Relaxed point defects in TmSbO4 (P-1)

Each is one defect in a periodic cell, named by the atoms that it adds and removes. Nearby atoms may have rearranged, and its site needn't be the most stable one. Unless it was free, the lattice is the bulk crystal's, which may come from another functional.

Tm in place of one O atom (O63Sb16Tm17, charge +2, atomic moments summing to 0.9 μB), loosely relaxed in r2SCAN:
96
Lattice="-10.5593 -0.0061 -0.0395 -5.063 -6.3043 7.4191 -4.9715 8.5233 7.4166" pbc="T T T"
O -7.341 -0.274 1.198
O -2.055 -0.282 1.186
O -5.223 1.195 2.18
O -10.554 1.188 2.381
Tm -3.735 -0.473 2.607
O -7.878 1.733 2.617
Tm -9.062 -0.374 2.758
O -2.548 1.734 2.826
O -10.657 -1.908 2.855
O -5.36 -1.926 2.878
Tm -6.31 1.555 3.954
O -13.159 -0.639 4.457
O -7.629 -0.213 4.527
O -4.8 3.03 4.525
O -10.191 3.078 4.489
Tm -11.855 1.585 4.597
Tm -11.559 -2.165 4.794
Tm -6.367 -2.082 4.795
O -10.458 -0.089 4.863
Tm -11.434 5.23 4.944
O -12.876 -3.824 5.01
O -7.596 -3.799 5.002
Tm -6.236 5.128 4.965
O -5.14 0.053 5.086
O -12.788 3.591 5.074
O -7.357 3.096 5.173
O -4.482 -2.281 6.04
Sb -14.444 -4.199 6.06
Sb -9.097 -4.161 6.135
O -9.706 -2.24 6.121
O -13.535 1.361 6.132
O -9.494 5.016 6.092
Sb -14.145 -0.514 6.161
Sb -9.09 3.078 6.213
Sb -14.298 3.202 6.194
O -4.387 5.073 6.177
Sb -14.107 6.917 6.162
Sb -8.785 6.917 6.22
Sb -9.18 -0.308 6.313
Tm -6.59 0.821 6.55
O -10.824 -5 6.77
O -5.579 -4.975 6.86
O -12.484 -1.256 6.923
O -10.932 2.397 6.909
O -12.398 6.131 6.923
O -7.059 6.138 6.922
O -7.032 -1.264 6.962
O -5.404 2.519 7.148
O -13.548 -3.877 7.771
O -15.286 -0.139 7.772
O -8.203 -3.9 7.875
O -15.009 7.191 7.883
O -9.744 7.157 7.911
O -13.454 3.486 7.961
O -8.058 3.495 7.987
O -10.028 -0.224 8.094
Sb -11.848 -4.711 8.37
Sb -6.495 -4.736 8.577
Sb -11.76 2.662 8.65
Sb -11.478 6.439 8.648
O -16.237 -2.925 8.654
O -11.044 -2.902 8.672
Sb -11.674 -1.007 8.742
O -7.049 0.89 8.673
O -10.933 4.535 8.701
Sb -6.145 6.45 8.651
Sb -6.263 -1.076 8.759
O -12.48 0.818 8.777
O -16.085 4.581 8.755
Sb -6.411 2.839 8.863
O -7.688 6.05 9.749
O -13.185 -1.396 9.841
O -7.854 -1.33 9.765
Tm -14.474 -3.085 9.92
Tm -9.126 -2.999 9.863
O -10.269 2.31 9.859
Tm -9.081 4.4 9.939
O -12.924 6.151 9.927
O -15.549 2.353 10.03
Tm -14.246 4.444 10.009
O -15.736 -0.886 10.312
Tm -8.92 0.637 10.253
Tm -14.125 0.697 10.28
O -10.511 -0.991 10.4
O -12.812 2.834 10.352
O -7.575 2.84 10.436
O -18.067 0.434 11.931
O -9.953 4.194 11.893
O -15.206 4.293 11.924
O -12.771 0.433 11.972
Tm -11.502 2.634 12.102
Tm -16.764 2.658 12.127
O -10.072 0.947 12.354
O -15.333 0.951 12.411
O -18.565 2.494 13.51
O -13.279 2.508 13.516

Tm in place of one O atom (O63Sb16Tm17, charge +4, atomic moments summing to 0.8 μB), relaxed in r2SCAN:
96
Lattice="-10.5593 -0.0061 -0.0395 -5.063 -6.3043 7.4191 -4.9715 8.5233 7.4166" pbc="T T T"
O -7.336 -0.265 1.216
O -2.06 -0.276 1.176
O -5.224 1.204 2.194
O -10.578 1.215 2.404
Tm -3.739 -0.467 2.589
O -7.879 1.736 2.647
Tm -9.092 -0.385 2.709
O -10.657 -1.921 2.84
O -2.565 1.735 2.828
O -5.365 -1.935 2.867
Tm -6.315 1.508 3.965
O -13.159 -0.627 4.448
O -10.125 3.051 4.546
O -7.725 -0.319 4.628
Tm -11.843 1.552 4.565
O -4.922 3.093 4.55
Tm -11.602 -2.187 4.752
Tm -6.322 -2.154 4.787
O -10.423 -0.107 4.867
Tm -11.488 5.291 4.89
Tm -6.142 5.289 4.922
O -12.912 -3.827 4.995
O -7.63 -3.793 4.997
O -5.16 0.02 5.079
O -12.768 3.569 5.06
O -7.557 2.574 5.472
O -9.513 5.083 6.033
Sb -14.452 -4.188 6.088
Sb -9.117 -4.196 6.134
O -9.777 -2.311 6.12
O -4.487 -2.273 6.077
O -13.549 1.367 6.103
Sb -14.14 -0.515 6.154
Sb -9.119 -0.498 6.244
Sb -14.29 3.217 6.181
O -4.341 5.098 6.178
Sb -14.092 6.949 6.184
Sb -8.784 6.965 6.212
Sb -9.176 3.214 6.272
Tm -6.541 0.835 6.58
O -10.837 -5.016 6.775
O -5.585 -4.966 6.865
O -12.471 -1.246 6.908
O -7.087 6.113 6.916
O -12.381 6.16 6.899
O -7.18 -1.236 6.995
O -10.742 2.296 6.966
O -5.376 2.534 7.164
O -13.544 -3.861 7.794
O -15.315 -0.156 7.756
O -8.217 -3.884 7.87
O -13.39 3.487 7.924
O -15.015 7.216 7.891
O -9.736 7.162 7.909
O -9.915 -0.266 8.03
O -8.166 3.405 7.968
Sb -11.843 -4.7 8.383
Sb -6.513 -4.724 8.573
O -16.245 -2.91 8.632
O -10.883 4.535 8.624
Sb -11.474 6.444 8.63
Sb -6.155 6.459 8.638
O -11.025 -2.892 8.673
Sb -11.632 -0.995 8.705
O -12.424 0.832 8.735
O -7.05 0.899 8.679
Sb -11.729 2.681 8.67
O -16.104 4.588 8.721
Sb -6.276 -1.074 8.783
Sb -6.404 2.85 8.851
O -7.679 6.053 9.759
Tm -14.467 -3.065 9.908
Tm -9.128 -2.988 9.874
O -13.121 -1.393 9.857
O -7.819 -1.323 9.85
O -10.268 2.339 9.903
O -12.924 6.134 9.887
O -15.545 2.354 10.009
Tm -14.259 4.442 10.003
Tm -9.087 4.43 9.972
Tm -8.878 0.684 10.225
O -15.694 -0.897 10.302
O -10.465 -0.918 10.345
Tm -14.099 0.712 10.261
O -12.81 2.845 10.339
O -7.574 2.874 10.401
O -18.073 0.502 11.925
O -15.219 4.27 11.914
O -9.982 4.251 11.914
O -12.758 0.485 11.967
Tm -16.774 2.667 12.12
Tm -11.503 2.662 12.099
O -10.079 0.943 12.376
O -15.323 0.981 12.393
O -18.573 2.516 13.523
O -13.251 2.522 13.54

Tm in place of one Sb atom (O64Sb15Tm17, charge -2), loosely relaxed in r2SCAN:
96
Lattice="-10.5593 -0.0061 -0.0395 -5.063 -6.3043 7.4191 -4.9715 8.5233 7.4166" pbc="T T T"
O -2.078 -0.286 1.253
O -7.393 -0.246 1.295
O -10.535 1.208 2.395
O -5.246 1.231 2.454
Tm -3.86 -0.491 2.682
Tm -9.109 -0.436 2.717
O -10.711 -1.97 2.849
O -2.514 1.743 2.88
O -7.782 1.773 2.879
O -5.42 -2.067 2.962
O -13.112 -0.666 4.462
O -7.814 -0.623 4.503
O -10.144 3.015 4.483
O -4.866 3.075 4.529
Tm -11.787 1.551 4.623
Tm -6.503 1.581 4.662
Tm -11.55 -2.175 4.834
Tm -11.44 5.277 4.848
Tm -6.255 -2.152 4.908
O -10.366 -0.109 4.926
Tm -6.224 5.312 4.887
O -12.873 -3.826 5.033
O -7.632 -3.736 4.969
O -5.092 -0.096 4.968
O -12.781 3.569 5.05
O -7.528 3.594 5.093
Sb -14.389 -4.242 6.143
O -9.73 -2.299 6.136
O -13.526 1.362 6.082
O -8.242 1.371 6.123
Sb -14.326 3.197 6.149
O -4.331 5.095 6.138
Sb -9.104 -4.181 6.152
O -4.419 -2.33 6.16
Sb -14.176 -0.494 6.151
Sb -8.905 -0.474 6.178
Sb -9.085 3.189 6.182
O -9.774 4.974 6.212
Sb -14.099 6.926 6.177
Tm -8.832 6.938 6.281
O -10.831 -4.952 6.893
O -5.551 -4.987 6.911
O -12.443 -1.239 6.871
O -7.184 -1.236 6.901
O -10.775 2.356 6.902
O -5.481 2.439 6.917
O -6.904 6.088 6.877
O -12.376 6.19 6.894
O -13.495 -3.955 7.894
O -8.209 -3.893 7.917
O -15.121 -0.231 7.853
O -9.829 -0.223 7.895
O -8.142 3.432 7.933
O -13.421 3.456 7.889
O -15.016 7.215 7.897
O -9.894 7.325 8.097
Sb -11.765 -4.719 8.608
Sb -6.508 -4.725 8.611
O -16.244 -2.899 8.602
Sb -11.544 -0.973 8.631
Sb -6.252 -0.99 8.636
Sb -11.7 2.686 8.605
Sb -6.407 2.705 8.64
Sb -6.178 6.408 8.612
O -10.958 -2.874 8.656
O -12.365 0.837 8.685
O -7.048 0.838 8.722
O -16.129 4.513 8.689
O -10.918 4.53 8.702
Sb -11.498 6.444 8.668
O -13.077 -1.384 9.724
O -7.79 -1.368 9.74
O -7.744 6.022 9.696
O -13.058 6.071 9.722
O -15.493 2.326 9.823
O -10.219 2.306 9.822
Tm -14.422 -3.04 9.908
Tm -9.131 -3.026 9.945
Tm -14.32 4.366 9.963
Tm -9.074 4.361 9.969
O -15.691 -0.964 10.24
Tm -14.095 0.652 10.243
Tm -8.813 0.659 10.174
O -10.408 -0.898 10.277
O -7.494 2.844 10.326
O -12.768 2.88 10.277
O -12.654 0.566 11.809
O -18.098 0.452 11.907
O -15.222 4.227 11.921
O -9.908 4.158 11.96
Tm -16.749 2.606 12.05
Tm -11.564 2.613 12.097
O -15.389 0.945 12.175
O -10.032 1.02 12.366
O -18.509 2.479 13.519
O -13.237 2.631 13.505

Tm in place of one Sb atom (O64Sb15Tm17, charge -1, atomic moments summing to 0.9 μB), loosely relaxed in r2SCAN:
96
Lattice="-10.5593 -0.0061 -0.0395 -5.063 -6.3043 7.4191 -4.9715 8.5233 7.4166" pbc="T T T"
O -2.082 -0.286 1.237
O -7.393 -0.25 1.292
O -10.538 1.209 2.401
O -5.249 1.231 2.458
Tm -3.847 -0.468 2.706
Tm -9.109 -0.429 2.73
O -10.726 -1.958 2.856
O -5.427 -2.049 2.949
O -2.519 1.729 2.881
O -7.787 1.768 2.878
O -13.105 -0.672 4.466
O -7.809 -0.62 4.507
O -10.152 3.029 4.486
O -4.877 3.091 4.531
Tm -11.784 1.542 4.622
Tm -6.504 1.573 4.661
Tm -11.539 -2.171 4.851
Tm -6.255 -2.147 4.908
O -10.36 -0.111 4.931
Tm -11.437 5.23 4.854
Tm -6.204 5.266 4.886
O -12.877 -3.831 5.018
O -7.628 -3.741 4.972
O -5.082 -0.095 4.963
O -12.789 3.562 5.044
O -7.534 3.594 5.093
Sb -14.392 -4.234 6.146
O -9.722 -2.3 6.147
O -13.524 1.36 6.083
O -8.24 1.373 6.125
O -4.325 5.097 6.134
Sb -9.101 -4.181 6.157
O -4.418 -2.327 6.161
Sb -14.173 -0.494 6.155
Sb -8.9 -0.474 6.184
Sb -14.329 3.191 6.153
Sb -9.087 3.182 6.186
O -9.766 4.978 6.213
Sb -14.095 6.929 6.182
Tm -8.811 6.923 6.338
O -10.825 -4.968 6.895
O -5.551 -4.988 6.907
O -12.443 -1.244 6.872
O -7.178 -1.237 6.901
O -10.779 2.359 6.901
O -5.484 2.441 6.917
O -6.882 6.099 6.863
O -12.37 6.19 6.89
O -13.49 -3.953 7.891
O -8.207 -3.904 7.917
O -15.115 -0.231 7.862
O -9.823 -0.218 7.903
O -8.146 3.44 7.931
O -13.425 3.455 7.891
O -15.012 7.216 7.898
O -9.893 7.309 8.109
Sb -11.765 -4.72 8.61
Sb -6.505 -4.727 8.612
O -16.244 -2.899 8.606
Sb -11.538 -0.978 8.625
Sb -6.256 -0.993 8.636
Sb -11.702 2.687 8.603
Sb -6.414 2.707 8.635
Sb -6.168 6.416 8.62
O -10.953 -2.877 8.656
O -12.361 0.834 8.68
O -7.048 0.838 8.719
O -16.135 4.517 8.691
O -10.924 4.533 8.702
Sb -11.52 6.438 8.677
O -13.07 -1.382 9.729
O -7.792 -1.365 9.747
O -7.766 6.032 9.659
O -13.074 6.071 9.733
O -15.504 2.327 9.828
O -10.222 2.308 9.825
Tm -14.42 -3.042 9.908
Tm -9.127 -3.031 9.945
Tm -14.322 4.359 9.967
Tm -9.077 4.36 9.965
O -15.696 -0.959 10.245
Tm -14.113 0.645 10.162
Tm -8.809 0.662 10.16
O -10.417 -0.888 10.282
O -7.498 2.846 10.325
O -12.771 2.872 10.279
O -12.693 0.562 11.803
O -18.064 0.472 11.913
O -15.224 4.236 11.926
Tm -16.761 2.644 12.049
O -9.91 4.174 11.957
Tm -11.554 2.649 12.095
O -15.353 0.934 12.169
O -10.033 1.008 12.35
O -18.516 2.483 13.511
O -13.248 2.617 13.486

Sb in place of one O atom (O63Sb17Tm16, charge +1), loosely relaxed in r2SCAN:
96
Lattice="-10.5593 -0.0061 -0.0395 -5.063 -6.3043 7.4191 -4.9715 8.5233 7.4166" pbc="T T T"
O -7.294 -0.303 1.23
O -2.051 -0.272 1.291
O -10.519 1.197 2.373
O -5.24 1.208 2.46
Tm -9.082 -0.439 2.671
O -5.34 -2.038 2.847
Tm -3.766 -0.455 2.751
O -7.805 1.678 2.84
O -10.658 -2.012 2.865
O -2.503 1.777 2.88
O -7.64 -0.571 4.392
Tm -6.291 1.531 4.431
O -10.219 3.171 4.436
O -13.034 -0.59 4.498
O -4.768 3.112 4.483
Tm -11.795 1.533 4.633
Tm -6.177 -2.221 4.84
Tm -11.55 -2.148 4.837
O -10.266 -0.118 4.773
O -7.357 3.548 4.801
O -5.013 -0.146 4.9
Tm -11.447 5.241 4.866
Tm -6.121 5.311 4.887
O -12.828 -3.85 5.051
O -7.554 -3.841 5.05
O -12.744 3.579 5.13
Sb -8.87 3.362 5.922
O -9.659 -2.364 6.013
Sb -8.771 -0.633 6.004
Sb -14.371 -4.224 6.148
O -4.397 -2.332 6.139
O -13.552 1.372 6.099
O -9.555 5.147 6.06
Sb -9.085 -4.239 6.157
Sb -14.169 -0.491 6.175
Sb -14.322 3.201 6.165
O -4.32 5.117 6.16
Sb -8.78 6.981 6.202
Sb -14.061 6.931 6.255
O -7.047 -1.411 6.841
O -10.785 -4.995 6.911
O -5.543 -4.972 6.9
O -12.535 -1.301 6.92
O -5.501 2.497 6.878
O -12.356 6.121 6.917
O -7.057 6.199 6.903
O -11.045 2.195 7.013
O -10.149 -0.496 7.721
Sb -9.276 1.379 7.698
O -13.483 -3.971 7.891
O -8.222 -3.941 7.914
O -15.104 -0.225 7.869
O -7.963 3.673 7.945
O -15.026 7.226 7.929
O -9.727 7.159 7.908
O -13.529 3.481 7.966
Sb -11.763 -4.745 8.586
Sb -6.489 -4.713 8.612
Sb -6.253 -0.973 8.603
O -6.969 0.884 8.581
O -10.901 4.477 8.632
O -16.089 4.574 8.644
Sb -11.445 6.399 8.637
O -16.261 -2.881 8.671
O -11.028 -2.906 8.733
Sb -11.703 -1.031 8.709
Sb -11.883 2.707 8.729
Sb -6.363 2.766 8.651
Sb -6.186 6.437 8.666
O -12.464 0.818 8.82
O -7.864 -1.246 9.666
O -13.205 -1.386 9.815
O -12.97 6.049 9.763
O -7.687 6.051 9.816
Tm -14.432 -3.11 9.87
Tm -9.104 -2.981 9.874
O -15.536 2.364 9.898
Tm -9.039 4.381 9.925
O -10.377 2.343 9.979
Tm -14.358 4.448 9.996
Tm -14.174 0.668 10.236
O -15.811 -0.813 10.266
O -10.465 -0.831 10.296
O -7.547 2.778 10.334
Tm -8.797 0.711 10.432
O -12.886 2.878 10.399
O -9.869 4.2 11.938
O -18.013 0.482 12.004
O -12.759 0.499 11.95
O -15.184 4.166 11.953
Tm -16.779 2.656 12.076
Tm -11.478 2.671 12.106
O -15.312 1.021 12.375
O -9.993 1.015 12.404
O -18.511 2.484 13.553
O -13.198 2.504 13.583

Sb in place of one O atom (O63Sb17Tm16, charge +3), loosely relaxed in r2SCAN:
96
Lattice="-10.5593 -0.0061 -0.0395 -5.063 -6.3043 7.4191 -4.9715 8.5233 7.4166" pbc="T T T"
O -7.328 -0.292 1.296
O -2.004 -0.257 1.334
O -5.278 1.22 2.508
O -10.536 1.221 2.622
Tm -9.073 -0.56 2.715
Tm -3.819 -0.477 2.686
O -10.697 -2.04 2.877
O -5.418 -2.041 2.865
O -2.534 1.727 2.939
O -7.818 1.553 3.032
Sb -9.273 2.839 3.506
O -7.848 -0.769 4.525
O -13.037 -0.635 4.491
O -4.847 3.083 4.558
Tm -11.877 1.415 4.689
Tm -6.385 1.507 4.758
Tm -11.573 5.369 4.763
Tm -11.496 -2.232 4.867
Tm -6.257 -2.234 4.874
O -5.071 -0.21 4.875
O -7.601 3.504 4.938
Tm -6.22 5.26 4.875
O -12.881 -3.844 5.042
O -10.385 -0.148 5.014
O -7.588 -3.862 5.121
O -12.677 3.536 5.093
O -9.659 5.004 5.952
Sb -14.4 -4.323 6.109
Sb -14.19 -0.457 6.069
O -13.571 1.371 6.104
O -4.35 5.107 6.114
Sb -9.115 -4.24 6.23
O -9.74 -2.348 6.245
Sb -8.888 -0.534 6.195
O -8.156 1.304 6.17
Sb -14.301 3.233 6.165
Sb -14.135 6.933 6.2
Sb -8.852 6.893 6.189
O -4.38 -2.368 6.286
Sb -9.065 3.107 6.295
O -10.829 -4.995 6.933
O -7.185 -1.267 6.929
O -10.801 2.357 6.885
O -5.49 2.452 6.917
O -7.134 6.131 6.911
O -12.399 6.17 6.861
O -5.514 -4.979 7.002
O -12.608 -1.319 7.049
O -15.172 -0.27 7.79
O -13.464 -4.075 7.889
O -9.776 -0.194 7.929
O -13.446 3.471 7.916
O -8.133 3.505 7.93
O -9.78 7.146 7.895
O -15.054 7.188 7.916
O -8.225 -3.979 7.981
Tm -14.281 -2.178 8.504
Sb -11.745 -4.754 8.631
Sb -11.721 2.728 8.617
O -16.155 4.541 8.615
O -10.859 4.525 8.569
Sb -11.491 6.4 8.608
Sb -6.476 -4.689 8.702
O -16.355 -2.832 8.667
Sb -11.441 -0.892 8.689
Sb -6.418 -0.913 8.689
O -12.352 0.877 8.661
O -7.137 0.902 8.714
Sb -6.409 2.732 8.65
Sb -6.211 6.425 8.65
O -11.04 -2.868 8.765
O -13.012 5.999 9.714
O -12.972 -1.225 9.838
O -7.749 6.06 9.751
O -7.825 -1.315 9.91
O -15.535 2.352 9.872
O -10.262 2.364 9.86
Tm -9.132 -3.037 9.964
Tm -14.369 4.378 9.965
Tm -9.083 4.399 9.959
O -15.711 -0.769 10.168
Tm -14.066 0.778 10.226
Tm -8.845 0.755 10.23
O -10.383 -0.842 10.343
O -12.808 2.854 10.308
O -7.51 2.901 10.317
O -18.105 0.564 11.921
O -12.784 0.516 11.959
O -15.193 4.22 11.975
O -9.947 4.201 11.963
Tm -11.568 2.64 12.117
Tm -16.785 2.666 12.063
O -15.351 0.992 12.339
O -10.092 1.02 12.411
O -18.513 2.456 13.55
O -13.291 2.458 13.584

Sb in place of one O atom (O63Sb17Tm16, charge +5), loosely relaxed in r2SCAN:
96
Lattice="-10.5593 -0.0061 -0.0395 -5.063 -6.3043 7.4191 -4.9715 8.5233 7.4166" pbc="T T T"
O -7.24 -0.309 1.271
O -2.01 -0.283 1.346
O -10.338 1.211 2.255
Tm -9.008 -0.69 2.546
O -5.266 1.229 2.528
Tm -3.815 -0.497 2.706
O -10.622 -2.058 2.856
O -5.369 -2.058 2.873
O -2.473 1.729 2.916
O -7.789 1.615 3.022
Sb -9.454 2.084 3.847
O -7.84 -0.727 4.476
O -13.042 -0.607 4.578
O -4.867 3.108 4.576
Tm -11.638 -2.34 4.698
O -10.209 0.28 4.703
Tm -12.138 1.456 4.799
Tm -6.329 1.533 4.774
Tm -11.562 5.329 4.783
Tm -6.228 5.266 4.826
Tm -6.262 -2.241 4.858
O -5.076 -0.229 4.923
O -12.981 -3.903 4.962
O -7.666 -3.823 5.027
O -12.774 3.528 5.111
O -7.639 3.561 5.088
O -9.834 -2.243 6.038
O -8.307 1.432 5.971
O -9.68 5.062 6.02
Sb -14.432 -4.351 6.133
Sb -8.893 -0.501 6.121
Sb -9.153 -4.186 6.178
Sb -14.231 -0.521 6.161
O -13.696 1.355 6.211
Sb -14.367 3.259 6.236
O -4.406 5.112 6.156
Sb -14.129 6.907 6.193
Sb -8.826 6.951 6.199
O -4.418 -2.412 6.359
Sb -8.956 3.329 6.495
O -10.714 2.482 6.782
O -10.824 -4.993 6.89
O -5.582 -5.01 6.939
O -7.206 -1.216 6.903
O -7.147 6.11 6.936
O -12.378 6.151 6.865
O -5.522 2.434 6.951
O -12.675 -1.385 7.107
O -9.848 -0.166 7.794
O -13.409 -4.083 7.864
O -8.266 -3.929 7.94
O -15.151 -0.357 7.891
O -13.397 3.48 7.926
O -15.048 7.177 7.904
O -9.708 7.16 7.93
O -8.04 3.577 8.101
Sb -11.695 -4.761 8.597
Sb -6.52 -4.71 8.626
O -12.315 0.861 8.622
Sb -11.67 2.721 8.612
O -10.752 4.503 8.568
Sb -11.412 6.364 8.583
O -16.399 -2.863 8.679
O -10.984 -2.883 8.71
Tm -14.303 -2.307 8.666
Sb -11.454 -0.927 8.664
Sb -6.414 -0.935 8.692
O -7.134 0.894 8.658
Sb -6.343 2.698 8.734
O -16.1 4.512 8.658
Sb -6.186 6.393 8.651
O -12.932 5.946 9.682
O -10.186 2.351 9.805
O -12.951 -1.294 9.887
O -7.825 -1.305 9.907
O -15.459 2.298 9.895
O -7.624 6.054 9.914
Tm -9.125 -3.019 9.979
Tm -14.297 4.336 10.005
Tm -9.013 4.386 10.077
O -15.688 -0.889 10.207
Tm -14.039 0.708 10.233
Tm -8.819 0.744 10.246
O -10.359 -0.861 10.285
O -12.741 2.818 10.298
O -7.46 2.825 10.377
O -18.086 0.525 11.939
O -12.767 0.536 11.979
O -15.258 4.204 11.953
O -9.995 4.204 11.988
Tm -16.783 2.605 12.125
Tm -11.565 2.634 12.137
O -15.337 0.963 12.35
O -10.075 1.002 12.385
O -18.529 2.435 13.58
O -13.291 2.513 13.583

Sb in place of one O atom (O63Sb17Tm16, charge +7), loosely relaxed in r2SCAN:
96
Lattice="-10.5593 -0.0061 -0.0395 -5.063 -6.3043 7.4191 -4.9715 8.5233 7.4166" pbc="T T T"
O -7.349 -0.305 1.11
O -2.039 -0.311 1.153
O -5.294 1.21 2.339
Tm -9.193 -0.421 2.397
O -10.613 1.228 2.379
Tm -3.757 -0.465 2.495
O -7.917 1.567 2.715
O -10.656 -1.995 2.771
O -2.562 1.705 2.793
O -5.31 -1.969 2.859
Tm -6.45 1.853 4.148
O -13.167 -0.677 4.374
Tm -11.773 1.528 4.506
O -10.101 2.993 4.511
O -4.796 3.146 4.503
Tm -6.247 -2.395 4.7
Tm -11.568 -2.29 4.676
O -10.123 -0.152 4.733
O -7.697 -3.864 4.914
Tm -6.171 5.278 4.933
O -12.933 -3.856 4.956
O -12.678 3.495 5.03
O -7.516 3.548 5.002
Tm -11.459 5.275 5.004
O -5.463 0.057 5.107
O -8.033 1.15 5.931
O -13.634 1.301 6.008
Sb -9.141 -4.266 6.113
Sb -14.421 -4.235 6.098
O -9.796 -2.362 6.14
O -4.461 -2.27 6.061
Sb -14.028 -0.601 6.1
Sb -14.228 3.223 6.103
Sb -9.047 3.231 6.148
O -9.611 5.082 6.198
O -4.325 5.076 6.169
Sb -14.078 6.923 6.162
Sb -8.804 6.932 6.206
Sb -9.178 -0.555 6.329
O -10.847 -5.016 6.796
O -5.586 -4.944 6.838
O -12.334 -1.246 6.806
O -7.271 -1.162 6.796
Sb -6.296 0.611 6.76
O -10.638 2.315 6.919
O -12.422 6.093 6.946
O -7.096 6.1 6.883
O -5.553 2.402 6.983
O -15.361 -0.246 7.712
O -13.529 -3.922 7.822
O -8.207 -3.879 7.824
O -8.115 3.339 7.892
O -13.423 3.399 7.873
O -15.029 7.218 7.859
O -9.748 7.206 7.91
O -9.886 -0.197 8.025
Sb -11.821 -4.757 8.442
Sb -6.536 -4.753 8.533
O -16.231 -2.915 8.585
O -12.417 0.823 8.617
O -6.993 0.8 8.594
Sb -11.69 2.652 8.593
O -16.039 4.541 8.592
Sb -11.457 6.437 8.638
Sb -6.176 6.403 8.585
O -11.084 -2.908 8.734
Sb -11.65 -0.999 8.686
O -10.946 4.525 8.692
Sb -6.426 2.879 8.818
Sb -6.286 -1.163 8.975
O -13.277 -1.335 9.612
O -7.67 5.986 9.715
Tm -9.152 -3.079 9.834
O -7.932 -1.335 9.81
Tm -14.408 -3.115 9.915
O -15.551 2.32 9.91
O -10.271 2.331 9.885
Tm -9.094 4.39 9.944
Tm -14.207 4.428 9.997
O -12.861 6.208 10.022
Tm -14.059 0.733 10.243
O -10.549 -0.885 10.308
Tm -8.939 0.694 10.288
O -12.807 2.79 10.27
O -15.689 -0.91 10.392
O -7.587 2.799 10.358
O -18.046 0.46 11.922
O -12.77 0.486 11.95
O -15.247 4.236 11.881
O -9.999 4.262 11.913
Tm -16.785 2.616 12.104
Tm -11.528 2.601 12.058
O -10.038 0.967 12.346
O -15.328 0.979 12.387
O -18.563 2.488 13.503
O -13.243 2.488 13.552

Sb in place of one O atom (O63Sb17Tm16, charge -1), loosely relaxed in r2SCAN:
96
Lattice="-10.5593 -0.0061 -0.0395 -5.063 -6.3043 7.4191 -4.9715 8.5233 7.4166" pbc="T T T"
O -7.322 -0.305 1.194
O -2.094 -0.257 1.263
O -5.217 1.19 2.33
O -10.518 1.138 2.452
Tm -9.039 -0.475 2.693
Tm -3.8 -0.463 2.739
O -5.413 -1.989 2.839
O -10.654 -1.948 2.839
O -7.762 1.631 2.812
O -2.508 1.748 2.878
Tm -6.207 1.675 4.317
O -4.696 3.163 4.399
O -7.888 -0.773 4.483
O -13.115 -0.631 4.48
O -10.164 3.052 4.527
Tm -11.759 1.543 4.647
Tm -11.61 -2.164 4.761
Tm -11.514 5.3 4.755
Tm -6.283 -2.167 4.877
O -5.054 -0.105 4.866
O -7.492 3.527 4.906
Tm -6.182 5.221 4.931
O -7.633 -3.84 4.987
O -10.441 -0.168 4.951
O -12.878 -3.836 5.061
O -12.655 3.576 5.119
O -9.677 5.137 5.98
Sb -9.121 -4.264 6.133
Sb -14.423 -4.202 6.149
O -4.429 -2.303 6.142
O -13.501 1.371 6.082
Sb -14.212 3.257 6.133
O -4.275 5.157 6.094
Sb -8.831 6.926 6.141
Sb -14.103 6.972 6.148
O -9.837 -2.427 6.18
Sb -9.028 -0.652 6.215
Sb -14.197 -0.463 6.161
Sb -9.067 3.291 6.249
O -10.816 -5.058 6.849
Sb -7.333 1.236 6.823
O -12.364 6.197 6.819
O -5.567 -4.981 6.914
O -12.513 -1.266 6.885
O -10.835 2.397 6.921
O -5.31 2.713 6.855
O -7.058 6.266 6.868
O -7.071 -1.577 6.952
O -15.221 -0.173 7.82
O -13.518 -3.986 7.891
O -8.196 -3.993 7.879
O -13.398 3.504 7.929
O -9.741 7.149 7.874
O -15.052 7.262 7.852
O -9.956 -0.387 8.018
O -8.265 4.107 7.976
Sb -11.787 -4.759 8.512
Sb -11.728 2.674 8.613
O -16.084 4.669 8.634
Sb -11.476 6.405 8.572
Sb -6.189 6.504 8.643
Sb -6.461 -4.744 8.651
O -16.106 -2.992 8.717
O -11.067 -2.924 8.69
Sb -6.239 -1.175 8.683
Sb -11.661 -1.011 8.662
O -7.226 0.521 8.73
O -12.433 0.835 8.705
Sb -6.51 2.989 8.651
O -10.933 4.523 8.662
O -13.2 -1.361 9.713
O -13.02 6.044 9.66
Tm -9.122 -3.027 9.789
O -10.255 2.312 9.851
O -15.607 2.405 9.87
Tm -9.109 4.473 9.943
O -7.65 6.093 9.865
Tm -14.33 -3.121 10.041
O -7.686 -1.533 9.956
Tm -14.307 4.379 9.951
Tm -14.169 0.718 10.137
O -15.682 -0.881 10.245
Tm -8.926 0.588 10.205
O -10.522 -0.924 10.347
O -12.808 2.825 10.311
O -7.602 2.918 10.337
O -12.81 0.444 11.895
O -18.092 0.541 11.866
O -15.214 4.201 11.905
Tm -16.818 2.67 12.007
O -9.953 4.221 11.963
Tm -11.507 2.648 12.06
O -15.348 1.042 12.305
O -10.065 1.02 12.338
O -18.546 2.513 13.509
O -13.25 2.472 13.502
